Relaxed structures from a DFT study of an adatom of Mo on the S face on free-standing monolayer MoSSe (Janus 2H)

They can include metastable forms and reference structures, such as a clean host or a free molecule. Learned potentials proposed many of the starting structures, and made any amorphous part.

A slab (Mo37S36Se36, charge -1, net moment 3 μB), relaxed in r2SCAN+rVV10:
109
Lattice="19.4219 0 0 -9.7109 16.8198 0 0 0 19" pbc="T T F"
Se -0.02 1.932 7.346
Se 3.226 1.862 7.333
Se 6.471 1.868 7.316
Se 9.72 1.871 7.325
Se 1.619 4.698 7.314
Se 4.854 4.67 7.316
Se 8.098 4.675 7.324
Se 11.337 4.672 7.341
Se -3.244 7.471 7.339
Se -0.007 7.481 7.32
Se 3.24 7.489 7.311
Se 6.481 7.481 7.325
Se 9.715 7.481 7.341
Se 12.946 7.473 7.347
Se -4.862 10.274 7.339
Se -1.621 10.277 7.319
Se 1.621 10.285 7.315
Se 4.863 10.29 7.328
Se -3.235 13.072 7.32
Se 0.007 13.08 7.314
Se 3.251 13.089 7.342
Se -8.047 15.836 7.346
Se -4.832 15.872 7.314
Se -1.605 15.881 7.31
Se 1.633 15.885 7.328
Se 16.188 1.833 7.426
Se 12.964 1.869 7.36
Se -1.634 4.669 7.356
Se 14.569 4.656 7.364
Se 8.101 10.291 7.36
Se 11.317 10.288 7.364
Se -6.484 13.069 7.356
Se 6.494 13.111 7.402
Se 9.683 13.101 7.426
Se 4.891 15.887 7.401
Se 8.177 15.933 7.587
Mo 0.231 0.133 9.043
Mo 4.857 2.803 9.007
Mo 8.092 2.8 9.009
Mo 11.325 2.803 9.031
Mo 1.602 2.873 9.029
Mo -3.239 5.622 9.045
Mo 0.006 5.63 9.021
Mo 3.241 5.628 9.005
Mo 6.472 5.607 9.009
Mo 9.711 5.606 9.024
Mo 12.946 5.608 9.04
Mo -4.853 8.41 9.032
Mo -1.618 8.417 9.017
Mo 1.617 8.418 9.004
Mo 4.853 8.413 9.009
Mo 8.091 8.406 9.031
Mo 11.33 8.407 9.04
Mo -6.461 11.203 9.045
Mo -3.23 11.209 9.016
Mo 0.001 11.213 9.006
Mo 3.229 11.209 9.017
Mo 6.459 11.198 9.047
Mo -4.831 14.009 9.021
Mo -1.611 14.01 9.004
Mo 1.612 14.011 9.017
Mo -6.421 16.77 9.029
Mo -3.216 16.812 9.004
Mo 0.002 16.815 9.009
Mo 3.217 16.813 9.046
Mo -1.636 2.838 9.078
Mo 14.557 2.807 9.077
Mo 9.71 11.202 9.078
Mo -8.07 13.982 9.078
Mo 4.832 14.002 9.075
Mo 8.064 13.974 9.163
Mo 6.424 16.815 9.162
S 3.238 1.869 10.512
S 6.474 1.865 10.526
S 9.7 1.862 10.537
S 1.635 4.728 10.548
S 4.853 4.673 10.526
S 8.085 4.667 10.534
S 0.006 7.496 10.538
S 3.236 7.488 10.53
S 6.463 7.468 10.537
S -1.61 10.283 10.537
S 1.61 10.276 10.533
S 4.832 10.259 10.548
S -3.216 13.076 10.538
S -0.006 13.075 10.533
S -4.798 15.871 10.547
S -1.607 15.877 10.529
S 1.591 15.874 10.548
S 12.921 1.866 10.572
S 16.172 1.902 10.624
S -1.611 4.725 10.571
S 11.321 4.671 10.553
S 14.561 4.692 10.575
S -3.23 7.494 10.555
S 9.706 7.467 10.553
S 12.951 7.476 10.559
S -4.835 10.274 10.555
S 8.077 10.256 10.572
S 11.344 10.263 10.575
S 6.409 13.008 10.612
S -6.423 13.061 10.571
S 3.2 13.06 10.561
S 9.734 13.053 10.624
S 4.759 15.865 10.611
S 0.022 2.009 10.654
S -7.957 15.832 10.654
S 7.707 15.663 10.98
Mo 9.554 16.726 11.69

A slab (Mo37S36Se36, charge -1, net moment 3 μB), relaxed in r2SCAN+rVV10:
109
Lattice="19.4219 0 0 -9.7109 16.8198 0 0 0 19" pbc="T T F"
Se 6.473 1.86 7.341
Se 9.713 1.86 7.341
Se 4.849 4.667 7.336
Se 8.093 4.667 7.326
Se 11.337 4.667 7.336
Se 3.23 7.477 7.341
Se 6.471 7.477 7.326
Se 9.715 7.477 7.326
Se 12.956 7.477 7.341
Se -4.851 10.281 7.35
Se 1.615 10.281 7.35
Se 4.85 10.284 7.341
Se 8.093 10.287 7.337
Se 11.336 10.284 7.341
Se -1.618 15.88 7.35
Se 3.235 1.854 7.375
Se 12.951 1.854 7.375
Se -1.618 4.629 7.441
Se 1.605 4.675 7.376
Se 14.58 4.675 7.376
Se -3.229 7.461 7.368
Se -0.007 7.46 7.368
Se -1.618 10.275 7.355
Se -6.483 13.095 7.368
Se -3.24 13.083 7.355
Se 0.004 13.083 7.355
Se 3.247 13.095 7.368
Se 6.464 13.091 7.376
Se 9.722 13.091 7.376
Se -8.129 15.907 7.441
Se -4.871 15.886 7.368
Se 1.635 15.886 7.368
Se 4.893 15.907 7.441
Se -0.015 1.86 7.5
Se 16.201 1.859 7.5
Se 8.093 15.9 7.499
Mo 4.871 2.805 9.039
Mo 8.093 2.801 9.024
Mo 11.314 2.805 9.039
Mo 3.247 5.618 9.039
Mo 6.476 5.607 9.016
Mo 9.709 5.607 9.016
Mo 12.939 5.618 9.039
Mo -4.854 8.415 9.041
Mo 1.618 8.415 9.041
Mo 4.855 8.41 9.024
Mo 8.093 8.407 9.016
Mo 11.331 8.41 9.024
Mo -6.468 11.211 9.041
Mo -3.235 11.214 9.043
Mo -0.001 11.214 9.043
Mo 3.232 11.211 9.041
Mo 6.468 11.198 9.039
Mo 9.717 11.198 9.039
Mo -1.618 14.014 9.043
Mo -3.232 16.815 9.041
Mo -0.004 16.815 9.041
Mo 3.258 -0.001 9.087
Mo 12.928 -0.001 9.087
Mo 1.672 2.832 9.078
Mo 14.514 2.832 9.077
Mo -3.246 5.624 9.087
Mo 0.009 5.624 9.087
Mo -1.618 8.416 9.055
Mo -8.081 14 9.087
Mo -4.849 14.012 9.055
Mo 1.613 14.012 9.055
Mo 4.845 14 9.087
Mo 8.093 13.955 9.079
Mo -1.618 2.808 9.191
Mo -9.709 16.816 9.19
Mo 6.472 16.815 9.19
S 8.093 4.675 10.539
S 6.478 7.473 10.539
S 9.708 7.473 10.539
S 3.293 1.881 10.592
S 6.489 1.871 10.556
S 9.696 1.871 10.556
S 12.893 1.881 10.592
S -1.618 4.724 10.639
S 1.657 4.713 10.591
S 4.873 4.681 10.551
S 11.313 4.681 10.551
S 14.528 4.713 10.591
S -3.242 7.503 10.585
S 0.005 7.503 10.585
S 3.247 7.486 10.556
S 12.939 7.486 10.556
S -4.853 10.279 10.566
S -1.618 10.287 10.571
S 1.617 10.279 10.566
S 4.85 10.264 10.557
S 8.093 10.258 10.552
S 11.336 10.264 10.556
S 6.457 13.027 10.592
S 9.729 13.027 10.592
S -6.452 13.063 10.585
S -3.229 13.077 10.571
S -0.007 13.077 10.571
S 3.216 13.063 10.586
S -8.048 15.859 10.638
S -4.828 15.875 10.586
S -1.618 15.882 10.566
S 1.592 15.875 10.586
S 4.811 15.859 10.639
S 0.165 1.965 10.791
S 16.02 1.965 10.792
S 8.093 15.695 10.79
Mo 17.803 0.935 11.674

A slab (Mo37S36Se36, charge -1, net moment 7 μB), relaxed in r2SCAN+rVV10:
109
Lattice="19.4219 0 0 -9.7109 16.8198 0 0 0 19" pbc="T T F"
Se 0.001 1.863 7.092
Se 3.237 1.867 7.081
Se 6.474 1.868 7.073
Se 9.711 1.869 7.073
Se 12.948 1.867 7.08
Se 16.185 1.863 7.091
Se -1.618 4.668 7.079
Se 1.619 4.67 7.077
Se 4.856 4.672 7.073
Se 8.093 4.672 7.073
Se 11.329 4.672 7.073
Se 14.567 4.671 7.077
Se -3.237 7.475 7.074
Se 0.001 7.475 7.074
Se 3.238 7.476 7.076
Se 6.476 7.476 7.08
Se 9.71 7.476 7.08
Se 12.947 7.476 7.077
Se -4.859 10.28 7.079
Se -1.618 10.279 7.074
Se 1.622 10.28 7.078
Se 4.861 10.281 7.09
Se 8.093 10.278 7.093
Se 11.324 10.281 7.091
Se -6.479 13.085 7.091
Se -3.238 13.082 7.077
Se 0.001 13.082 7.076
Se 3.242 13.085 7.091
Se 6.485 13.088 7.128
Se 9.7 13.088 7.128
Se -8.092 15.885 7.094
Se -4.857 15.886 7.081
Se -1.618 15.885 7.073
Se 1.62 15.886 7.08
Se 4.855 15.885 7.093
Se 8.093 15.873 7.129
Mo 0.019 0.008 8.794
Mo 3.244 0.004 8.775
Mo 6.478 0.001 8.764
Mo 9.707 0.001 8.764
Mo 12.941 0.003 8.774
Mo 16.166 0.009 8.793
Mo -1.618 2.807 8.776
Mo 1.623 2.808 8.772
Mo 4.859 2.806 8.765
Mo 8.093 2.803 8.76
Mo 11.327 2.806 8.764
Mo 14.563 2.807 8.772
Mo -3.236 5.608 8.765
Mo -0.001 5.608 8.765
Mo 3.239 5.605 8.763
Mo 6.473 5.602 8.764
Mo 9.712 5.602 8.765
Mo 12.947 5.605 8.763
Mo -4.854 8.41 8.766
Mo -1.618 8.41 8.761
Mo 1.617 8.41 8.765
Mo 4.854 8.404 8.771
Mo 8.093 8.402 8.774
Mo 11.331 8.404 8.771
Mo -6.47 11.211 8.776
Mo -3.236 11.211 8.765
Mo 0 11.211 8.765
Mo 3.234 11.211 8.775
Mo 6.476 11.192 8.792
Mo 9.708 11.193 8.793
Mo -8.076 14.028 8.793
Mo -4.849 14.017 8.772
Mo -1.618 14.018 8.763
Mo 1.613 14.018 8.771
Mo 4.839 14.028 8.793
Mo 8.092 14.016 8.819
S 0.006 1.89 10.301
S 3.245 1.875 10.29
S 6.478 1.87 10.283
S 9.708 1.871 10.283
S 12.94 1.875 10.29
S 16.179 1.889 10.301
S -1.618 4.678 10.289
S 1.621 4.678 10.287
S 4.855 4.672 10.285
S 8.092 4.667 10.283
S 11.33 4.672 10.285
S 14.564 4.679 10.286
S -3.234 7.477 10.284
S -0.002 7.477 10.284
S 3.233 7.47 10.286
S 6.473 7.465 10.29
S 9.712 7.465 10.29
S 12.952 7.47 10.287
S -4.85 10.275 10.289
S -1.618 10.276 10.284
S 1.613 10.275 10.289
S 4.841 10.263 10.3
S 8.092 10.252 10.311
S 11.344 10.263 10.3
S -6.453 13.077 10.301
S -3.23 13.08 10.287
S -0.007 13.081 10.286
S 3.216 13.077 10.3
S -8.069 15.898 10.311
S -4.846 15.889 10.29
S -1.618 15.884 10.285
S 1.609 15.889 10.29
S 4.833 15.898 10.31
S 6.423 13.053 10.362
S 9.761 13.053 10.361
S 8.092 15.943 10.361
Mo 8.091 14.016 11.927

A slab (Mo37S36Se36, charge -1, net moment 5 μB), relaxed in r2SCAN+rVV10:
109
Lattice="19.4219 0 0 -9.7109 16.8198 0 0 0 19" pbc="T T F"
Se 3.239 1.87 7.246
Se 6.471 1.869 7.222
Se 9.711 1.869 7.207
Se 12.951 1.869 7.222
Se 16.182 1.87 7.246
Se -1.616 4.66 7.24
Se 1.616 4.66 7.24
Se 4.854 4.668 7.222
Se 8.092 4.671 7.21
Se 11.33 4.671 7.209
Se 14.567 4.668 7.221
Se -3.236 7.472 7.21
Se 0 7.469 7.214
Se 3.237 7.472 7.211
Se 6.475 7.474 7.207
Se 9.711 7.476 7.209
Se 12.947 7.474 7.207
Se -4.857 10.279 7.21
Se -1.619 10.278 7.206
Se 1.619 10.277 7.206
Se 4.857 10.28 7.21
Se 8.095 10.28 7.221
Se 11.327 10.281 7.221
Se -6.483 13.09 7.239
Se -3.242 13.084 7.214
Se 0 13.082 7.206
Se 3.242 13.084 7.214
Se 6.483 13.09 7.24
Se 9.711 13.078 7.246
Se -4.867 15.888 7.24
Se -1.621 15.886 7.21
Se 1.621 15.886 7.21
Se 4.867 15.888 7.24
Se 0 1.83 7.338
Se -8.125 15.903 7.337
Se 8.125 15.904 7.338
Mo 9.711 0.001 8.895
Mo 4.865 2.808 8.923
Mo 8.099 2.803 8.901
Mo 11.323 2.802 8.901
Mo 14.557 2.808 8.923
Mo -3.241 5.616 8.911
Mo 0 5.618 8.922
Mo 3.241 5.616 8.912
Mo 6.477 5.611 8.901
Mo 9.711 5.606 8.896
Mo 12.945 5.611 8.901
Mo -1.616 8.412 8.898
Mo 1.616 8.412 8.898
Mo 4.857 8.408 8.896
Mo 8.089 8.404 8.901
Mo 11.333 8.404 8.901
Mo 14.565 8.408 8.895
Mo -6.467 11.204 8.911
Mo -3.233 11.214 8.898
Mo 0 11.213 8.892
Mo 3.233 11.214 8.898
Mo 6.467 11.204 8.911
Mo 9.711 11.201 8.923
Mo -4.845 14.009 8.921
Mo -1.618 14.012 8.898
Mo 1.618 14.012 8.898
Mo 4.845 14.01 8.921
Mo -3.226 16.818 8.911
Mo 3.226 16.817 8.911
Mo 3.282 0.033 8.959
Mo 16.139 0.033 8.958
Mo 1.671 2.826 8.959
Mo 17.752 2.825 8.959
Mo 8.099 13.96 8.959
Mo 11.324 13.959 8.958
Mo 0.001 -0.001 9.073
S 6.493 1.871 10.43
S 9.711 1.866 10.42
S 12.929 1.871 10.43
S 4.867 4.686 10.43
S 8.097 4.674 10.419
S 11.325 4.674 10.419
S 14.554 4.687 10.43
S -3.24 7.488 10.421
S 0 7.492 10.427
S 3.24 7.489 10.422
S 6.472 7.476 10.421
S 9.711 7.47 10.419
S 12.95 7.476 10.42
S -4.845 10.269 10.421
S -1.615 10.281 10.416
S 1.614 10.28 10.416
S 4.845 10.269 10.421
S 8.085 10.26 10.43
S 11.336 10.26 10.43
S 6.444 13.048 10.45
S -3.222 13.073 10.427
S 0 13.077 10.416
S 3.222 13.073 10.427
S -4.811 15.875 10.45
S -1.605 15.88 10.421
S 1.605 15.88 10.421
S 3.278 1.892 10.474
S 16.143 1.892 10.474
S -1.632 4.715 10.45
S 1.632 4.715 10.451
S -6.443 13.048 10.45
S 9.711 13.033 10.474
S 4.811 15.875 10.45
S -0.001 2.019 10.556
S -7.961 15.809 10.555
S 7.962 15.809 10.555
Mo 0.001 -0.001 11.794

A slab (Mo37S36Se36, charge -1, net moment 3 μB), relaxed in HSE06:
109
Lattice="19.289 0 0 -9.6445 16.7047 0 0 0 19" pbc="T T F"
Se 3.215 1.856 7.236
Se 6.427 1.863 7.194
Se 9.644 1.863 7.181
Se 12.862 1.863 7.194
Se 16.074 1.856 7.236
Se -1.601 4.629 7.208
Se 1.601 4.63 7.208
Se 4.818 4.643 7.202
Se 8.036 4.647 7.187
Se 11.254 4.648 7.187
Se 14.471 4.644 7.202
Se -3.212 7.423 7.189
Se 0 7.415 7.196
Se 3.212 7.423 7.189
Se 6.431 7.431 7.19
Se 9.645 7.434 7.193
Se 12.858 7.431 7.19
Se -4.821 10.209 7.187
Se -1.606 10.206 7.178
Se 1.607 10.206 7.178
Se 4.821 10.209 7.188
Se 8.043 10.224 7.208
Se 11.246 10.224 7.208
Se -6.433 12.996 7.217
Se -3.214 12.992 7.186
Se 0 12.99 7.174
Se 3.214 12.992 7.186
Se 6.432 12.996 7.217
Se 9.644 13.011 7.247
Se -4.814 15.779 7.206
Se -1.604 15.778 7.177
Se 1.604 15.778 7.177
Se 4.814 15.779 7.206
Se -8.021 15.78 7.285
Se 8.021 15.781 7.285
Se 0 1.754 7.365
Mo 3.289 0.013 8.923
Mo 9.645 0.001 8.86
Mo 15.999 0.014 8.923
Mo 1.665 2.844 8.935
Mo 4.84 2.796 8.894
Mo 8.043 2.789 8.868
Mo 11.246 2.789 8.868
Mo 14.449 2.796 8.894
Mo 17.624 2.843 8.935
Mo -3.209 5.585 8.884
Mo 0 5.575 8.896
Mo 3.209 5.585 8.884
Mo 6.432 5.578 8.873
Mo 9.644 5.573 8.869
Mo 12.857 5.578 8.873
Mo -4.817 8.355 8.87
Mo -1.607 8.36 8.868
Mo 1.607 8.36 8.868
Mo 4.817 8.355 8.87
Mo 8.036 8.356 8.877
Mo 11.254 8.357 8.877
Mo -6.412 11.127 8.885
Mo -3.205 11.134 8.865
Mo 0 11.136 8.859
Mo 3.206 11.134 8.865
Mo 6.412 11.127 8.885
Mo 9.644 11.137 8.905
Mo -7.998 13.894 8.939
Mo -4.799 13.914 8.887
Mo -1.599 13.918 8.86
Mo 1.599 13.919 8.86
Mo 4.799 13.914 8.887
Mo 7.997 13.894 8.939
Mo -3.191 16.7 8.874
Mo 3.191 16.7 8.874
Mo 9.644 16.521 9.036
S 3.263 1.875 10.428
S 6.454 1.857 10.391
S 9.644 1.856 10.379
S 12.834 1.857 10.391
S 16.026 1.875 10.428
S 8.04 4.645 10.383
S 11.249 4.645 10.383
S -1.617 4.69 10.435
S 1.617 4.691 10.435
S 4.83 4.662 10.394
S 14.459 4.662 10.394
S -3.212 7.441 10.39
S 0 7.444 10.39
S 3.212 7.441 10.39
S 6.426 7.43 10.388
S 9.645 7.425 10.388
S 12.863 7.43 10.388
S -4.802 10.201 10.39
S -1.601 10.213 10.381
S 1.601 10.213 10.381
S 4.802 10.201 10.39
S 8.026 10.202 10.401
S 11.263 10.202 10.401
S -6.377 12.956 10.419
S -3.189 12.983 10.387
S 0 12.989 10.376
S 3.189 12.983 10.387
S 6.377 12.956 10.419
S 9.644 12.978 10.429
S -4.754 15.762 10.413
S -1.588 15.77 10.381
S 1.588 15.77 10.381
S 4.754 15.763 10.413
S 0 1.913 10.476
S -7.856 15.695 10.538
S 7.855 15.695 10.538
Mo 9.644 16.606 11.826

A slab (Mo37S36Se36, charge -1, net moment 3 μB), relaxed in HSE06:
109
Lattice="19.289 0 0 -9.6445 16.7047 0 0 0 19" pbc="T T F"
Se 3.203 1.849 7.322
Se -0.019 1.92 7.34
Se 6.428 1.856 7.3
Se 9.654 1.859 7.307
Se 12.876 1.857 7.344
Se -1.623 4.635 7.344
Se 4.821 4.638 7.3
Se 8.043 4.643 7.306
Se 11.26 4.641 7.324
Se 14.47 4.624 7.349
Se 1.608 4.667 7.301
Se -3.222 7.42 7.323
Se -0.007 7.43 7.304
Se 3.218 7.438 7.294
Se 6.437 7.431 7.308
Se 9.649 7.43 7.324
Se 12.857 7.423 7.331
Se -4.83 10.204 7.323
Se -1.61 10.206 7.303
Se 1.61 10.215 7.297
Se 4.83 10.22 7.311
Se 8.047 10.222 7.344
Se 11.24 10.218 7.349
Se -6.442 12.981 7.344
Se -3.213 12.983 7.304
Se 0.007 12.991 7.297
Se 3.23 13.001 7.325
Se -7.991 15.728 7.341
Se -4.799 15.763 7.301
Se -1.594 15.772 7.294
Se 1.622 15.777 7.311
Se 16.079 1.822 7.415
Se 6.451 13.021 7.385
Se 9.617 13.013 7.415
Se 4.858 15.78 7.385
Se 8.127 15.827 7.579
Mo 0.239 0.139 9.042
Mo 4.827 2.786 8.984
Mo 8.038 2.782 8.983
Mo 11.248 2.784 9.006
Mo 1.596 2.857 9.01
Mo -3.218 5.584 9.023
Mo 0.005 5.594 8.999
Mo 3.22 5.592 8.98
Mo 6.429 5.569 8.983
Mo 9.645 5.568 8.998
Mo 12.857 5.57 9.015
Mo 8.035 8.348 9.006
Mo 11.253 8.349 9.015
Mo -4.82 8.353 9.008
Mo -1.607 8.361 8.992
Mo 1.606 8.362 8.979
Mo 4.82 8.356 8.984
Mo -6.417 11.125 9.023
Mo -3.207 11.132 8.992
Mo 0 11.136 8.98
Mo 3.207 11.133 8.992
Mo 6.413 11.122 9.022
Mo -4.797 13.912 8.999
Mo -1.599 13.915 8.979
Mo 1.6 13.915 8.991
Mo -6.371 16.658 9.01
Mo -3.192 16.697 8.98
Mo 0.002 16.7 8.984
Mo 3.194 16.698 9.022
Mo -1.626 2.821 9.061
Mo 14.456 2.789 9.054
Mo 9.644 11.124 9.055
Mo -8.014 13.885 9.061
Mo 4.799 13.907 9.05
Mo 8.005 13.872 9.143
Mo 6.373 16.7 9.142
S 9.633 1.85 10.504
S 3.221 1.86 10.485
S 6.433 1.853 10.494
S 12.83 1.853 10.541
S 4.822 4.644 10.495
S 8.03 4.636 10.501
S 11.242 4.64 10.521
S -1.601 4.697 10.543
S 1.625 4.701 10.518
S 14.459 4.662 10.545
S -3.208 7.444 10.525
S 0.006 7.447 10.507
S 3.214 7.439 10.497
S 6.419 7.417 10.504
S 9.64 7.416 10.521
S 12.862 7.426 10.528
S -4.801 10.204 10.525
S -1.599 10.213 10.505
S 1.599 10.207 10.501
S 4.798 10.189 10.515
S 8.02 10.184 10.541
S 11.267 10.191 10.545
S -6.377 12.97 10.543
S -3.192 12.986 10.507
S -0.005 12.986 10.501
S 3.177 12.971 10.528
S -4.76 15.761 10.518
S -1.595 15.769 10.497
S 1.579 15.765 10.515
S 16.058 1.891 10.594
S 0.033 2.009 10.623
S 6.361 12.917 10.583
S 9.667 12.96 10.594
S -7.888 15.728 10.624
S 4.723 15.755 10.583
S 7.647 15.551 10.936
Mo 9.488 16.613 11.706

A slab (Mo37S36Se36, charge -1, net moment 1 μB), relaxed in HSE06:
109
Lattice="19.289 0 0 -9.6445 16.7047 0 0 0 19" pbc="T T F"
Se 3.229 1.882 7.295
Se 6.437 1.871 7.272
Se 9.645 1.869 7.263
Se 12.852 1.871 7.272
Se 16.06 1.881 7.295
Se -1.596 4.601 7.337
Se 1.596 4.6 7.338
Se 4.822 4.659 7.304
Se 8.038 4.667 7.287
Se 11.251 4.666 7.287
Se 14.467 4.658 7.303
Se -3.209 7.411 7.313
Se 0 7.386 7.329
Se 3.209 7.411 7.314
Se 6.435 7.448 7.311
Se 12.854 7.448 7.31
Se 9.644 7.458 7.313
Se -4.822 10.204 7.308
Se -1.605 10.184 7.299
Se 1.606 10.184 7.299
Se 4.822 10.205 7.31
Se 8.05 10.246 7.338
Se 11.239 10.246 7.338
Se -6.432 12.995 7.324
Se -3.21 12.975 7.284
Se 0.001 12.969 7.272
Se 3.211 12.976 7.285
Se 6.433 12.996 7.326
Se -8.001 15.785 7.333
Se -4.792 15.768 7.269
Se -1.596 15.767 7.256
Se 1.597 15.767 7.257
Se 4.794 15.767 7.271
Se 8.002 15.783 7.333
Se 0 1.735 7.433
Se 9.644 13.044 7.375
Mo 6.463 -0.002 8.945
Mo 9.645 0 8.939
Mo 12.827 -0.001 8.945
Mo 3.308 0.047 8.966
Mo 15.983 0.047 8.967
Mo 1.679 2.758 9.027
Mo 4.849 2.796 8.977
Mo 8.047 2.795 8.953
Mo 11.243 2.795 8.953
Mo 14.44 2.796 8.977
Mo 17.61 2.758 9.027
Mo 0 5.538 9.026
Mo -3.212 5.563 8.999
Mo 3.212 5.563 9
Mo 6.437 5.583 8.981
Mo 9.645 5.584 8.976
Mo 12.853 5.583 8.981
Mo -1.605 8.34 8.995
Mo 1.606 8.34 8.995
Mo -4.815 8.351 8.992
Mo 4.816 8.35 8.993
Mo 8.037 8.372 9.002
Mo 11.252 8.372 9.001
Mo -6.409 11.136 9.005
Mo -3.202 11.128 8.979
Mo 0 11.125 8.972
Mo 3.202 11.129 8.98
Mo 6.409 11.137 9.007
Mo 9.644 11.166 9.036
Mo -7.965 13.947 9.048
Mo -4.792 13.915 8.977
Mo -1.596 13.914 8.951
Mo 1.596 13.914 8.951
Mo 4.792 13.915 8.979
Mo 7.964 13.948 9.051
Mo 9.645 16.482 9.053
S 3.29 1.86 10.522
S 6.463 1.853 10.47
S 9.645 1.854 10.462
S 12.827 1.853 10.47
S 16 1.861 10.522
S -1.623 4.622 10.533
S 1.622 4.621 10.534
S 4.841 4.647 10.499
S 8.044 4.641 10.484
S 11.245 4.641 10.484
S 14.448 4.647 10.498
S -3.213 7.419 10.512
S 0 7.415 10.517
S 3.213 7.419 10.513
S 6.429 7.43 10.507
S 9.645 7.431 10.507
S 12.861 7.431 10.506
S -4.798 10.203 10.509
S -1.599 10.205 10.499
S 1.599 10.205 10.499
S 4.798 10.203 10.51
S 8.027 10.224 10.528
S 11.263 10.224 10.527
S -6.363 12.981 10.527
S -3.184 12.991 10.485
S 0 12.991 10.474
S 3.184 12.991 10.486
S 6.363 12.981 10.53
S 9.645 13.046 10.542
S -4.751 15.782 10.48
S -1.587 15.774 10.461
S 1.588 15.774 10.462
S 4.751 15.783 10.481
S -0.001 1.749 10.583
S -7.799 15.772 10.629
S 7.793 15.773 10.64
Mo 9.641 16.437 11.744

A slab (Mo37S36Se36, charge -2, net moment 2 μB), relaxed in r2SCAN+rVV10:
109
Lattice="19.4219 0 0 -9.7109 16.8198 0 0 0 19" pbc="T T F"
Se 3.218 1.857 7.405
Se 6.466 1.866 7.385
Se 9.721 1.87 7.398
Se 12.966 1.865 7.445
Se -0.036 1.951 7.422
Se -1.636 4.683 7.423
Se 1.616 4.708 7.38
Se 4.849 4.666 7.385
Se 8.095 4.673 7.394
Se 11.336 4.67 7.415
Se 14.568 4.652 7.441
Se -3.243 7.474 7.405
Se -0.006 7.486 7.386
Se 3.241 7.496 7.377
Se 6.48 7.483 7.398
Se 9.712 7.481 7.415
Se 12.944 7.473 7.416
Se -4.859 10.272 7.405
Se -1.617 10.279 7.384
Se 1.624 10.289 7.384
Se 4.864 10.296 7.405
Se 8.099 10.295 7.445
Se 11.313 10.289 7.441
Se -6.473 13.06 7.423
Se -3.23 13.07 7.386
Se 0.013 13.08 7.384
Se 3.257 13.093 7.425
Se -8.038 15.812 7.422
Se -4.824 15.864 7.38
Se -1.598 15.878 7.377
Se 1.638 15.883 7.405
Se 16.187 1.827 7.528
Se 6.501 13.121 7.505
Se 9.676 13.103 7.528
Se 4.903 15.888 7.505
Se 8.219 15.958 7.775
Mo 4.85 2.799 9.077
Mo 8.089 2.798 9.077
Mo 11.322 2.803 9.106
Mo 1.602 2.885 9.087
Mo -3.239 5.633 9.116
Mo 0.004 5.641 9.09
Mo 3.239 5.639 9.07
Mo 6.468 5.605 9.077
Mo 9.708 5.604 9.095
Mo 12.944 5.611 9.111
Mo -4.852 8.411 9.098
Mo -1.616 8.424 9.082
Mo 1.617 8.424 9.071
Mo 4.85 8.415 9.082
Mo 8.089 8.403 9.106
Mo 11.332 8.403 9.111
Mo -6.451 11.196 9.116
Mo -3.223 11.207 9.082
Mo 0.001 11.213 9.075
Mo 3.227 11.208 9.094
Mo 6.45 11.196 9.133
Mo -4.823 14.002 9.09
Mo -1.606 14.008 9.071
Mo 1.609 14.009 9.093
Mo -6.41 16.763 9.086
Mo -3.207 16.805 9.069
Mo 0.003 16.811 9.081
Mo 3.21 16.807 9.133
Mo 0.346 0.198 9.157
Mo 14.552 2.812 9.164
Mo -1.659 2.875 9.167
Mo 9.712 11.196 9.164
Mo -8.049 13.945 9.167
Mo 4.825 13.999 9.171
Mo 16.109 0.005 9.287
Mo 8.06 13.948 9.288
S 3.233 1.866 10.59
S 6.469 1.86 10.59
S 9.694 1.861 10.607
S 1.636 4.734 10.612
S 4.846 4.672 10.591
S 8.079 4.664 10.602
S 11.318 4.673 10.624
S 14.558 4.704 10.649
S -3.228 7.504 10.623
S 0.006 7.504 10.605
S 3.232 7.491 10.599
S 6.459 7.463 10.607
S 9.706 7.464 10.624
S 12.954 7.478 10.628
S -4.826 10.271 10.623
S -1.608 10.284 10.606
S 1.606 10.275 10.605
S 4.824 10.253 10.627
S 11.354 10.255 10.649
S -3.208 13.072 10.605
S -0.008 13.072 10.605
S 3.188 13.053 10.644
S -4.792 15.869 10.611
S -1.606 15.872 10.599
S 1.581 15.87 10.627
S 12.912 1.867 10.653
S 16.164 1.921 10.722
S -1.618 4.756 10.651
S 8.074 10.248 10.653
S -6.4 13.04 10.651
S 6.391 12.989 10.714
S 9.747 13.037 10.722
S 4.734 15.859 10.714
S -0.007 2.075 10.769
S -7.915 15.775 10.769
S 7.691 15.654 11.079
Mo 9.591 16.748 11.623
